Relaxed structures from a DFT study of S on C's site at the C core of the basal 90° Shockley partial in SiC (P63mc)

They can include metastable forms and reference structures, such as a clean host or a free molecule. Learned potentials proposed many of the starting structures, and made any amorphous part.

The defect in the dipole's cell (C447SSi448, charge -1, net moment 0.1 μB), relaxed in r2SCAN:
896
Lattice="19.5527 -20.1928 -1.5565 17.7566 20.1928 1.5522 0 0 12.3107" pbc="T T T"
Si 8.843 -2.353 -0.097
C 17.575 -17.965 -0.011
Si 19.368 -17.342 -0.004
C 19.455 -15.448 -0.007
Si 15.941 -14.795 -0.009
Si 21.244 -14.827 -0.007
C 15.972 -12.903 -0.011
C 21.287 -12.922 -0.01
Si 14.208 -12.274 -0.012
Si 19.516 -12.289 -0.01
Si 24.855 -12.314 -0.016
C 14.204 -10.398 -0.014
C 19.521 -10.395 -0.012
C 24.866 -10.4 -0.013
Si 12.429 -9.787 -0.014
Si 17.744 -9.766 -0.012
Si 23.085 -9.758 -0.012
Si 28.431 -9.763 -0.015
C 12.409 -7.911 -0.019
C 17.72 -7.872 -0.014
C 23.076 -7.846 -0.012
C 28.44 -7.833 -0.009
Si 8.877 -7.35 -0.029
Si 14.17 -7.281 -0.015
Si 19.49 -7.241 -0.013
Si 24.857 -7.2 -0.01
Si 30.231 -7.206 -0.017
C 8.875 -5.501 -0.049
C 14.128 -5.401 -0.015
C 19.437 -5.351 -0.014
C 24.83 -5.287 -0.006
C 30.257 -5.29 -0.021
Si 10.617 -4.864 -0.015
Si 5.401 -4.812 -0.008
Si 15.874 -4.744 -0.015
Si 21.204 -4.707 -0.014
Si 32.077 -4.689 -0.01
Si 26.619 -4.619 0.029
C 10.594 -3.007 -0.019
C 5.48 -2.929 0.002
C 15.77 -2.85 -0.014
C 21.091 -2.812 -0.017
C 32.158 -2.784 -0.015
Si 3.778 -2.236 0.025
Si 13.982 -2.247 -0.008
Si 19.273 -2.197 -0.014
Si 24.646 -2.116 0.008
Si 30.371 -2.107 -0.028
C 13.775 -0.354 -0.002
C 19.066 -0.311 -0.012
C 36.002 -0.305 -0.002
C 26.565 -2.686 0.089
C 4.031 -0.349 0.086
Si 5.934 0.218 0.144
Si 12.021 0.316 0.172
Si 27.171 0.537 0.367
Si 9.278 0.206 1.294
C 8.036 -3.079 1.436
Si 25.083 0.533 1.399
C 20.226 -17.98 1.539
C 22.119 -15.467 1.535
C 16.806 -15.431 1.529
Si 23.921 -14.855 1.529
Si 18.585 -14.81 1.53
C 13.328 -12.881 1.528
C 18.626 -12.911 1.528
C 23.957 -12.941 1.525
Si 16.86 -12.281 1.527
Si 22.182 -12.298 1.528
C 11.549 -10.408 1.526
C 16.86 -10.396 1.525
C 22.192 -10.395 1.527
C 27.539 -10.409 1.524
Si 9.772 -9.807 1.525
Si 15.085 -9.775 1.525
Si 20.41 -9.763 1.527
Si 25.759 -9.756 1.526
C 9.761 -7.942 1.516
C 15.061 -7.89 1.522
C 20.391 -7.862 1.526
C 25.761 -7.833 1.528
Si 11.522 -7.317 1.523
Si 16.824 -7.255 1.524
Si 22.168 -7.227 1.527
Si 27.547 -7.189 1.534
C 6.239 -5.472 1.53
C 11.498 -5.451 1.522
C 16.771 -5.368 1.523
C 22.12 -5.332 1.527
C 27.555 -5.27 1.545
Si 8.01 -4.899 1.49
Si 13.232 -4.779 1.522
Si 18.528 -4.725 1.524
Si 23.894 -4.677 1.53
Si 29.382 -4.657 1.532
C 13.151 -2.885 1.524
C 18.415 -2.832 1.523
C 23.78 -2.783 1.531
C 29.452 -2.76 1.533
Si 11.37 -2.292 1.517
Si 16.613 -2.215 1.527
Si 21.945 -2.175 1.526
Si 33.112 -2.173 1.529
C 16.398 -0.328 1.539
C 21.7 -0.292 1.523
C 33.354 -0.282 1.502
Si 19.904 0.329 1.529
Si 35.155 0.337 1.527
Si 29.924 0.396 1.524
C 8.956 2.11 1.463
C 14.385 2.184 1.535
C 19.729 2.222 1.532
C 24.913 2.386 1.547
Si 10.733 2.767 1.53
Si 16.16 2.827 1.534
Si 21.473 2.866 1.533
Si 31.857 2.894 1.544
C 5.25 4.692 1.544
C 10.689 4.666 1.53
C 16.072 4.717 1.535
C 21.4 4.75 1.541
C 31.922 4.781 1.544
Si 7.057 5.303 1.517
Si 12.47 5.321 1.535
Si 17.843 5.358 1.538
Si 23.151 5.404 1.549
Si 28.429 5.458 1.548
C 7.081 7.227 1.53
C 12.446 7.23 1.537
C 17.801 7.252 1.541
C 23.12 7.282 1.547
C 28.428 7.323 1.543
Si 10.655 7.853 1.535
Si 16.015 7.873 1.54
Si 21.344 7.887 1.543
Si 26.653 7.915 1.548
C 10.657 9.772 1.541
C 16.006 9.767 1.543
C 21.327 9.763 1.543
C 26.643 9.777 1.54
Si 14.228 10.404 1.543
Si 19.557 10.397 1.544
Si 24.866 10.383 1.542
C 24.861 12.249 1.54
C 14.248 12.309 1.547
C 19.567 12.286 1.547
Si 16.036 12.931 1.548
Si 21.342 12.899 1.547
C 2.876 -2.874 1.554
Si 6.356 -2.366 1.561
Si 27.66 -2.093 1.606
C 11.116 -0.407 1.586
C 1.33 -0.318 1.56
Si 3.139 0.3 1.58
Si 14.582 0.29 1.567
C 3.349 2.191 1.561
C 30.082 2.289 1.558
Si 5.18 2.785 1.556
Si 26.665 2.991 1.6
C 26.667 4.847 1.572
C 16.09 14.823 1.552
C 21.381 14.778 1.551
Si 17.885 15.45 1.554
C 17.995 17.344 1.562
Si 16.249 17.995 1.556
C 28.154 -0.24 1.736
C 6.709 -0.537 1.821
C 8.245 -0.54 2.601
Si 8.782 -2.364 2.945
C 8.874 -5.496 3.041
Si 10.607 -4.83 3.05
Si 24.687 -2.12 3.04
C 24.416 -0.238 2.996
C 30.815 -0.25 3.014
Si 22.563 0.36 3.041
Si 7.933 2.723 3
C 7.952 4.646 3.041
C 17.57 -17.964 3.068
Si 19.362 -17.341 3.073
C 19.452 -15.447 3.07
Si 15.951 -14.783 3.068
Si 21.241 -14.823 3.071
C 15.979 -12.896 3.067
C 21.285 -12.92 3.067
Si 14.211 -12.276 3.068
Si 19.514 -12.289 3.068
Si 24.856 -12.313 3.062
C 14.206 -10.402 3.065
C 19.521 -10.395 3.066
C 24.867 -10.4 3.065
Si 12.432 -9.792 3.063
Si 17.743 -9.766 3.065
Si 23.085 -9.758 3.066
Si 28.431 -9.761 3.065
C 12.414 -7.922 3.056
C 17.719 -7.873 3.063
C 23.076 -7.846 3.066
C 28.44 -7.832 3.073
Si 8.879 -7.348 3.056
Si 14.17 -7.28 3.058
Si 19.489 -7.242 3.064
Si 24.858 -7.201 3.067
Si 30.231 -7.206 3.075
C 14.129 -5.401 3.055
C 19.436 -5.352 3.063
C 24.832 -5.291 3.066
C 30.259 -5.29 3.084
Si 5.397 -4.823 3.08
Si 15.872 -4.743 3.061
Si 21.202 -4.709 3.064
Si 32.083 -4.697 3.075
Si 26.621 -4.622 3.074
C 5.474 -2.95 3.102
C 10.561 -2.937 3.051
C 15.769 -2.85 3.063
C 21.085 -2.816 3.063
C 32.177 -2.803 3.08
C 26.573 -2.69 3.077
Si 3.769 -2.249 3.097
Si 13.975 -2.243 3.069
Si 19.27 -2.198 3.063
Si 30.409 -2.112 3.07
C 3.951 -0.352 3.128
C 13.702 -0.36 3.116
C 19.055 -0.314 3.058
C 35.989 -0.302 3.079
Si 0.493 0.322 3.1
Si 17.259 0.314 3.066
Si 32.558 0.362 3.052
C 6.061 2.128 3.089
C 11.662 2.125 3.083
C 17.076 2.208 3.067
C 22.358 2.247 3.074
C 32.708 2.256 3.077
C 27.526 2.377 3.146
Si 2.483 2.828 3.1
Si 13.453 2.787 3.079
Si 18.831 2.846 3.068
Si 24.074 2.929 3.097
Si 34.484 2.872 3.079
Si 29.277 2.998 3.092
C 13.38 4.685 3.073
C 18.746 4.733 3.075
C 24.034 4.801 3.098
C 29.302 4.851 3.082
Si 9.755 5.283 3.066
Si 15.16 5.339 3.076
Si 20.505 5.375 3.079
Si 25.786 5.444 3.106
Si 31.073 5.436 3.082
C 9.76 7.211 3.074
C 15.125 7.241 3.078
C 20.465 7.263 3.081
C 25.772 7.311 3.091
Si 7.978 7.862 3.072
Si 13.334 7.863 3.079
Si 18.686 7.88 3.08
Si 23.996 7.903 3.086
Si 29.313 7.919 3.082
C 13.331 9.769 3.082
C 18.671 9.766 3.082
C 23.982 9.768 3.082
Si 11.551 10.419 3.08
Si 16.897 10.401 3.082
Si 22.208 10.388 3.083
C 11.566 12.343 3.085
C 16.915 12.298 3.086
C 22.209 12.264 3.085
Si 18.695 12.919 3.087
Si 23.981 12.861 3.081
Si 13.363 12.952 3.084
C 18.746 14.806 3.092
C 13.407 14.851 3.086
Si 20.531 15.427 3.093
Si 15.216 15.468 3.09
C 15.321 17.364 3.092
Si 18.901 17.98 3.103
Si 5.744 0.234 3.186
Si 11.807 0.225 3.174
Si 27.876 0.564 3.441
Si 8.306 0.207 4.358
C 8.045 -3.016 4.532
Si 29.967 0.54 4.472
C 8.789 2.08 4.53
C 20.222 -17.977 4.612
Si 22.031 -17.357 4.619
C 22.117 -15.462 4.609
C 16.804 -15.434 4.608
Si 23.917 -14.85 4.604
Si 18.585 -14.81 4.61
C 13.325 -12.889 4.607
C 18.626 -12.912 4.607
C 23.956 -12.938 4.601
Si 16.86 -12.281 4.607
Si 22.18 -12.297 4.605
C 11.551 -10.411 4.602
C 16.86 -10.396 4.605
C 22.191 -10.394 4.605
C 27.538 -10.41 4.601
Si 9.774 -9.812 4.602
Si 15.085 -9.773 4.602
Si 20.41 -9.762 4.604
Si 25.76 -9.755 4.604
C 9.765 -7.951 4.592
C 15.061 -7.888 4.599
C 20.393 -7.86 4.603
C 25.759 -7.831 4.607
Si 11.525 -7.323 4.589
Si 16.824 -7.255 4.601
Si 22.17 -7.224 4.604
Si 27.542 -7.18 4.612
C 6.249 -5.469 4.61
C 11.504 -5.458 4.579
C 16.772 -5.369 4.599
C 22.127 -5.326 4.603
C 27.533 -5.246 4.624
Si 8.012 -4.873 4.573
Si 13.244 -4.795 4.595
Si 18.529 -4.726 4.601
Si 23.905 -4.67 4.603
Si 29.337 -4.606 4.609
C 2.875 -2.869 4.635
C 13.178 -2.913 4.599
C 18.418 -2.833 4.601
C 23.814 -2.768 4.594
C 29.335 -2.633 4.605
Si 11.405 -2.365 4.614
Si 6.36 -2.301 4.635
Si 16.619 -2.214 4.6
Si 21.958 -2.174 4.594
Si 33.121 -2.173 4.61
C 1.343 -0.318 4.649
C 16.422 -0.328 4.601
C 21.705 -0.293 4.569
C 33.352 -0.282 4.608
Si 14.614 0.292 4.607
Si 19.909 0.329 4.585
Si 35.149 0.339 4.62
Si 25.122 0.386 4.596
C 3.36 2.188 4.646
C 14.407 2.185 4.604
C 19.727 2.222 4.604
C 24.959 2.285 4.629
C 30.14 2.39 4.62
Si 10.676 2.687 4.596
Si 5.196 2.781 4.645
Si 16.17 2.829 4.606
Si 21.468 2.866 4.609
Si 31.892 2.937 4.619
C 10.655 4.623 4.608
C 5.254 4.688 4.626
C 16.078 4.718 4.611
C 21.398 4.752 4.617
C 26.665 4.834 4.648
C 31.941 4.809 4.619
Si 7.061 5.295 4.598
Si 12.453 5.3 4.61
Si 17.846 5.36 4.614
Si 23.145 5.416 4.625
Si 28.429 5.447 4.631
C 7.082 7.223 4.61
C 12.438 7.218 4.614
C 17.802 7.254 4.618
C 23.117 7.29 4.624
C 28.428 7.316 4.623
Si 10.653 7.857 4.613
Si 16.017 7.874 4.617
Si 21.342 7.89 4.621
Si 26.654 7.913 4.627
C 10.657 9.774 4.618
C 16.007 9.767 4.62
C 21.326 9.765 4.622
C 26.644 9.773 4.618
Si 14.228 10.407 4.62
Si 19.556 10.397 4.622
Si 24.867 10.382 4.62
C 24.863 12.249 4.618
C 14.248 12.312 4.623
C 19.566 12.285 4.625
Si 16.036 12.932 4.624
Si 21.34 12.896 4.625
C 16.089 14.824 4.628
C 21.377 14.774 4.631
Si 17.884 15.452 4.631
C 17.993 17.348 4.639
Si 16.244 17.996 4.634
Si 27.382 -2.066 4.672
C 6.56 -0.406 4.74
Si 3.162 0.298 4.68
Si 26.671 2.972 4.673
C 11.008 -0.536 4.811
C 26.895 -0.234 4.797
C 9.472 -0.555 5.555
Si 8.965 -2.388 5.996
C 17.574 -17.965 6.144
C 19.454 -15.448 6.149
Si 15.942 -14.795 6.146
Si 21.243 -14.826 6.15
C 15.973 -12.904 6.145
C 21.287 -12.921 6.146
Si 14.209 -12.275 6.144
Si 19.515 -12.289 6.145
Si 24.855 -12.314 6.14
C 14.206 -10.401 6.141
C 19.521 -10.395 6.143
C 24.866 -10.4 6.143
Si 12.431 -9.792 6.14
Si 17.744 -9.766 6.142
Si 23.084 -9.758 6.143
Si 28.431 -9.762 6.141
C 12.412 -7.918 6.134
C 17.72 -7.872 6.14
C 23.075 -7.846 6.144
C 28.44 -7.833 6.146
Si 8.88 -7.357 6.127
Si 14.171 -7.282 6.138
Si 19.491 -7.242 6.141
Si 24.857 -7.2 6.145
Si 30.231 -7.206 6.139
C 8.886 -5.509 6.104
C 14.131 -5.404 6.137
C 19.439 -5.352 6.14
C 24.829 -5.287 6.149
C 30.257 -5.29 6.135
Si 10.639 -4.89 6.133
Si 5.398 -4.814 6.146
Si 15.878 -4.747 6.139
Si 21.205 -4.708 6.14
Si 32.076 -4.689 6.145
C 10.651 -3.058 6.14
C 15.783 -2.856 6.14
C 21.095 -2.813 6.136
C 32.157 -2.784 6.141
Si 14 -2.25 6.136
Si 19.279 -2.198 6.136
Si 30.371 -2.107 6.127
C 13.811 -0.36 6.146
C 19.082 -0.312 6.132
C 24.237 -0.262 6.099
C 30.636 -0.216 6.079
Si 17.281 0.315 6.133
Si 22.495 0.35 6.122
Si 32.492 0.372 6.126
C 11.699 2.126 6.123
C 17.082 2.208 6.143
C 22.348 2.246 6.145
Si 7.95 2.72 6.113
Si 13.476 2.803 6.133
Si 18.836 2.845 6.146
C 7.959 4.645 6.137
C 13.389 4.695 6.146
Si 9.758 5.288 6.142
Si 15.167 5.345 6.149
Si 19.366 -17.342 6.152
Si 26.619 -4.619 6.184
C 5.474 -2.931 6.157
C 26.565 -2.686 6.244
Si 3.774 -2.238 6.179
Si 24.646 -2.117 6.163
C 4.03 -0.347 6.242
C 35.996 -0.304 6.152
Si 12.006 0.233 6.163
Si 0.48 0.325 6.17
C 6.094 2.141 6.203
C 32.696 2.257 6.156
C 27.516 2.354 6.225
Si 24.068 2.933 6.151
Si 29.27 2.947 6.175
Si 34.479 2.867 6.16
C 18.748 4.732 6.153
C 24.031 4.803 6.157
C 29.295 4.821 6.168
Si 20.507 5.374 6.156
Si 25.786 5.442 6.18
Si 31.066 5.424 6.16
C 9.761 7.214 6.15
C 15.128 7.245 6.155
C 20.466 7.262 6.159
C 25.771 7.309 6.167
Si 7.978 7.862 6.15
Si 13.336 7.864 6.152
Si 18.687 7.881 6.158
Si 23.996 7.902 6.163
Si 29.314 7.919 6.159
C 13.333 9.768 6.156
C 18.671 9.766 6.16
C 23.983 9.767 6.16
Si 11.553 10.415 6.158
Si 16.897 10.402 6.159
Si 22.21 10.388 6.16
C 11.571 12.332 6.163
C 16.914 12.298 6.163
C 22.212 12.266 6.162
Si 13.365 12.949 6.164
Si 18.695 12.919 6.164
Si 23.986 12.862 6.159
C 13.412 14.847 6.168
C 18.744 14.807 6.169
Si 20.529 15.429 6.172
Si 15.218 15.467 6.168
C 15.325 17.363 6.172
Si 18.9 17.981 6.183
Si 5.912 0.243 6.315
Si 27.171 0.537 6.523
Si 9.419 0.205 7.404
C 8.062 -3.033 7.539
Si 8.019 -4.88 7.622
Si 25.082 0.533 7.555
C 8.982 2.094 7.591
C 20.226 -17.981 7.694
Si 22.035 -17.365 7.7
C 22.119 -15.467 7.691
C 16.806 -15.431 7.685
Si 23.92 -14.855 7.687
Si 18.586 -14.81 7.686
C 13.328 -12.881 7.683
C 18.626 -12.912 7.684
C 23.956 -12.941 7.682
Si 16.86 -12.282 7.682
Si 22.181 -12.298 7.684
C 11.55 -10.409 7.682
C 16.861 -10.397 7.681
C 22.192 -10.395 7.683
C 27.54 -10.411 7.679
Si 9.772 -9.809 7.681
Si 15.086 -9.776 7.68
Si 20.41 -9.763 7.682
Si 25.76 -9.757 7.681
C 9.763 -7.945 7.672
C 15.063 -7.892 7.677
C 20.391 -7.862 7.681
C 25.761 -7.834 7.684
Si 11.529 -7.331 7.678
Si 16.826 -7.257 7.679
Si 22.168 -7.227 7.682
Si 27.547 -7.189 7.69
C 6.248 -5.462 7.68
C 11.512 -5.471 7.676
C 16.776 -5.371 7.677
C 22.12 -5.332 7.682
C 27.555 -5.27 7.701
Si 13.245 -4.789 7.674
Si 18.533 -4.727 7.678
Si 23.894 -4.677 7.686
Si 29.382 -4.657 7.688
C 2.869 -2.876 7.704
C 13.18 -2.897 7.679
C 18.427 -2.835 7.677
C 23.78 -2.783 7.687
C 29.451 -2.76 7.688
Si 6.361 -2.357 7.699
Si 11.411 -2.316 7.66
Si 16.633 -2.216 7.675
Si 21.946 -2.176 7.681
Si 33.111 -2.173 7.685
C 11.21 -0.423 7.687
C 1.316 -0.317 7.708
C 16.455 -0.329 7.672
C 21.701 -0.293 7.679
C 33.353 -0.282 7.658
Si 3.118 0.304 7.726
Si 14.67 0.298 7.663
Si 19.906 0.329 7.683
Si 35.152 0.337 7.682
Si 29.925 0.396 7.68
C 3.344 2.195 7.713
C 14.41 2.19 7.677
C 19.73 2.222 7.687
C 30.082 2.289 7.713
C 24.912 2.385 7.703
Si 5.175 2.799 7.712
Si 10.763 2.773 7.65
Si 16.175 2.834 7.681
Si 21.474 2.865 7.689
Si 31.858 2.894 7.699
C 5.247 4.7 7.699
C 10.695 4.67 7.677
C 16.08 4.723 7.689
C 21.4 4.75 7.696
C 26.667 4.846 7.728
C 31.922 4.781 7.699
Si 7.057 5.301 7.676
Si 12.475 5.327 7.684
Si 17.848 5.362 7.691
Si 23.151 5.403 7.704
Si 28.429 5.457 7.703
C 7.081 7.226 7.687
C 12.448 7.233 7.691
C 17.803 7.255 7.695
C 23.121 7.282 7.702
C 28.428 7.322 7.698
Si 10.655 7.855 7.692
Si 16.018 7.876 7.694
Si 21.344 7.888 7.699
Si 26.653 7.914 7.704
C 10.657 9.773 7.697
C 16.007 9.768 7.697
C 21.328 9.764 7.699
C 26.644 9.774 7.696
Si 14.228 10.405 7.698
Si 19.557 10.397 7.699
Si 24.867 10.381 7.698
C 24.863 12.247 7.696
C 14.248 12.309 7.702
C 19.567 12.286 7.702
Si 16.036 12.931 7.703
Si 21.342 12.898 7.702
C 16.088 14.823 7.707
C 21.38 14.777 7.706
Si 17.883 15.45 7.709
C 17.99 17.344 7.716
Si 16.245 17.995 7.711
Si 27.66 -2.093 7.761
Si 26.664 2.99 7.755
C 6.741 -0.525 7.933
C 28.154 -0.24 7.891
C 8.291 -0.532 8.683
Si 8.787 -2.361 9.086
Si 12.12 0.318 9.064
C 17.571 -17.964 9.224
Si 19.363 -17.343 9.229
C 19.452 -15.448 9.226
Si 15.951 -14.783 9.224
Si 21.242 -14.825 9.228
C 15.979 -12.896 9.223
C 21.285 -12.921 9.223
Si 14.211 -12.276 9.223
Si 19.514 -12.289 9.223
Si 24.857 -12.316 9.217
C 14.207 -10.402 9.221
C 19.521 -10.395 9.222
C 24.868 -10.402 9.221
Si 12.432 -9.793 9.221
Si 17.743 -9.767 9.221
Si 23.085 -9.759 9.221
Si 28.431 -9.762 9.22
C 12.416 -7.921 9.217
C 17.719 -7.873 9.219
C 23.076 -7.847 9.221
C 28.44 -7.833 9.229
Si 8.875 -7.344 9.206
Si 14.174 -7.285 9.214
Si 19.49 -7.243 9.22
Si 24.858 -7.202 9.223
Si 30.231 -7.206 9.23
C 8.867 -5.487 9.184
C 14.137 -5.406 9.21
C 19.437 -5.353 9.22
C 24.832 -5.291 9.222
C 30.259 -5.29 9.239
Si 10.605 -4.855 9.185
Si 5.397 -4.819 9.228
Si 15.883 -4.747 9.215
Si 21.203 -4.709 9.221
Si 32.083 -4.697 9.231
Si 26.621 -4.622 9.229
C 10.561 -2.964 9.172
C 5.473 -2.948 9.235
C 15.79 -2.854 9.216
C 21.087 -2.817 9.22
C 32.177 -2.803 9.236
C 26.573 -2.69 9.232
Si 3.765 -2.248 9.24
Si 14.013 -2.246 9.205
Si 19.273 -2.199 9.22
Si 24.686 -2.12 9.196
Si 30.409 -2.112 9.226
C 13.858 -0.352 9.202
C 19.06 -0.315 9.218
C 35.988 -0.302 9.234
C 24.414 -0.238 9.152
C 30.816 -0.25 9.17
Si 17.268 0.315 9.222
Si 22.56 0.359 9.198
Si 32.559 0.362 9.209
C 6.061 2.131 9.229
C 11.721 2.157 9.194
C 17.078 2.209 9.223
C 22.357 2.246 9.231
C 32.708 2.256 9.233
Si 7.945 2.695 9.152
Si 13.494 2.826 9.22
Si 18.833 2.846 9.225
Si 34.484 2.871 9.235
Si 29.277 2.998 9.247
C 7.959 4.629 9.192
C 13.397 4.707 9.225
C 18.747 4.733 9.23
C 29.302 4.851 9.238
Si 9.759 5.274 9.217
Si 15.173 5.352 9.229
Si 20.506 5.375 9.234
Si 31.073 5.436 9.238
C 9.761 7.205 9.229
C 15.13 7.249 9.233
C 20.466 7.263 9.237
C 25.772 7.31 9.247
Si 7.979 7.859 9.228
Si 13.337 7.865 9.233
Si 18.687 7.881 9.235
Si 23.996 7.902 9.241
Si 29.313 7.919 9.238
C 13.332 9.77 9.237
C 18.672 9.766 9.237
C 23.982 9.768 9.237
Si 11.552 10.42 9.236
Si 16.898 10.402 9.237
Si 22.21 10.39 9.238
C 11.566 12.343 9.24
C 16.914 12.298 9.241
C 22.212 12.268 9.24
Si 18.695 12.919 9.242
Si 23.985 12.866 9.235
Si 13.363 12.952 9.24
C 18.744 14.806 9.246
C 13.406 14.851 9.242
Si 20.528 15.426 9.247
Si 15.216 15.468 9.245
C 15.319 17.364 9.248
C 3.928 -0.353 9.254
Si 5.715 0.244 9.287
Si 0.491 0.322 9.255
C 27.526 2.377 9.302
Si 24.073 2.929 9.253
C 24.033 4.801 9.254
Si 25.786 5.444 9.262
Si 18.895 17.98 9.255
Si 27.876 0.564 9.597
Si 8.244 0.176 10.581
Si 29.967 0.54 10.628
C 9.763 -7.942 10.745
Si 11.523 -7.316 10.748
C 11.5 -5.44 10.738
Si 8.007 -4.859 10.723
Si 13.256 -4.806 10.748
C 8.033 -3.005 10.671
C 13.192 -2.913 10.742
Si 11.405 -2.523 10.736
S 11.019 -0.395 10.706
C 21.7 -0.293 10.729
Si 19.902 0.328 10.748
C 8.799 2.053 10.691
Si 10.686 2.668 10.736
C 20.226 -17.979 10.768
Si 22.036 -17.363 10.774
C 22.119 -15.466 10.765
C 16.804 -15.433 10.763
Si 23.921 -14.856 10.759
Si 18.585 -14.81 10.766
C 13.325 -12.888 10.762
C 18.626 -12.912 10.763
C 23.957 -12.942 10.757
Si 16.86 -12.281 10.763
Si 22.182 -12.298 10.761
C 11.55 -10.408 10.759
C 16.86 -10.396 10.761
C 22.192 -10.396 10.76
C 27.539 -10.413 10.756
Si 9.773 -9.807 10.757
Si 15.085 -9.773 10.759
Si 20.41 -9.762 10.76
Si 25.76 -9.757 10.759
C 15.061 -7.888 10.757
C 20.393 -7.86 10.759
C 25.76 -7.832 10.762
Si 16.825 -7.256 10.758
Si 22.17 -7.224 10.76
Si 27.542 -7.18 10.767
C 6.247 -5.465 10.761
C 16.773 -5.369 10.758
C 22.126 -5.326 10.76
C 27.533 -5.246 10.779
Si 18.53 -4.726 10.759
Si 23.905 -4.67 10.759
Si 29.337 -4.606 10.764
C 2.88 -2.868 10.786
C 18.418 -2.833 10.759
C 23.813 -2.767 10.751
C 29.335 -2.633 10.761
Si 6.342 -2.292 10.77
Si 16.621 -2.213 10.76
Si 21.956 -2.173 10.752
Si 33.122 -2.173 10.767
Si 27.382 -2.065 10.827
C 6.462 -0.404 10.809
C 1.345 -0.319 10.802
C 16.424 -0.326 10.766
C 33.353 -0.282 10.764
Si 3.168 0.292 10.831
Si 14.627 0.305 10.767
Si 35.152 0.339 10.777
Si 25.121 0.386 10.752
C 3.364 2.184 10.798
C 14.406 2.195 10.762
C 19.724 2.221 10.763
C 24.959 2.285 10.784
C 30.14 2.391 10.776
Si 5.202 2.77 10.798
Si 16.174 2.833 10.764
Si 21.467 2.866 10.767
Si 31.892 2.937 10.774
Si 26.67 2.973 10.829
C 10.664 4.609 10.756
C 5.257 4.681 10.78
C 16.081 4.722 10.767
C 21.397 4.751 10.773
C 26.665 4.834 10.804
C 31.941 4.81 10.775
Si 7.065 5.284 10.752
Si 12.457 5.301 10.763
Si 17.848 5.361 10.77
Si 23.144 5.416 10.781
Si 28.429 5.447 10.787
C 7.084 7.217 10.763
C 12.439 7.218 10.769
C 17.804 7.255 10.774
C 23.117 7.29 10.78
C 28.428 7.317 10.779
Si 10.653 7.854 10.768
Si 16.019 7.877 10.773
Si 21.342 7.891 10.777
Si 26.653 7.914 10.783
C 10.657 9.772 10.773
C 16.007 9.769 10.776
C 21.326 9.766 10.777
C 26.643 9.774 10.774
Si 14.229 10.407 10.775
Si 19.556 10.397 10.777
Si 24.867 10.383 10.775
C 14.248 12.312 10.778
C 19.566 12.285 10.78
C 24.862 12.251 10.773
Si 16.036 12.932 10.78
Si 21.341 12.897 10.78
C 16.089 14.824 10.783
C 21.378 14.775 10.783
Si 17.884 15.452 10.786
C 17.992 17.348 10.794
Si 16.244 17.996 10.789
C 26.894 -0.234 10.952
C 8.848 -0.578 12.081
C 30.637 -0.216 12.235
C 24.237 -0.262 12.255
Si 0.49 0.322 12.328
Si 17.256 0.314 12.308
Si 22.495 0.35 12.278
Si 32.492 0.373 12.282
C 11.695 2.155 12.302
C 17.073 2.207 12.306
C 22.348 2.246 12.301
C 32.696 2.257 12.312
Si 7.952 2.707 12.275
Si 13.479 2.818 12.297
Si 18.831 2.843 12.306
Si 24.068 2.933 12.306
Si 29.27 2.948 12.33
Si 34.479 2.867 12.315
C 7.961 4.638 12.29
C 13.39 4.701 12.303
C 18.746 4.731 12.31
C 24.031 4.803 12.312
C 29.295 4.821 12.324
Si 9.759 5.276 12.296
Si 15.168 5.347 12.305
Si 20.505 5.374 12.313
Si 25.786 5.442 12.335
Si 31.066 5.425 12.316
C 9.763 7.206 12.304
C 15.128 7.246 12.309
C 20.466 7.262 12.315
C 25.771 7.31 12.323
Si 7.979 7.858 12.304
Si 13.336 7.862 12.308
Si 18.686 7.88 12.314
Si 23.995 7.902 12.319
Si 29.313 7.921 12.315
C 13.333 9.766 12.312
C 18.671 9.766 12.316
C 23.982 9.768 12.315
Si 11.553 10.414 12.313
Si 16.898 10.402 12.316
Si 22.21 10.39 12.316
C 11.571 12.331 12.318
C 16.915 12.299 12.319
C 22.212 12.268 12.317
Si 13.365 12.949 12.32
Si 18.695 12.92 12.32
Si 23.985 12.866 12.314
C 13.412 14.847 12.324
C 18.746 14.808 12.324
Si 20.532 15.43 12.326
Si 15.219 15.467 12.324
C 15.327 17.363 12.329
Si 18.903 17.981 12.337
C 6.1 2.126 12.355
C 27.516 2.354 12.38
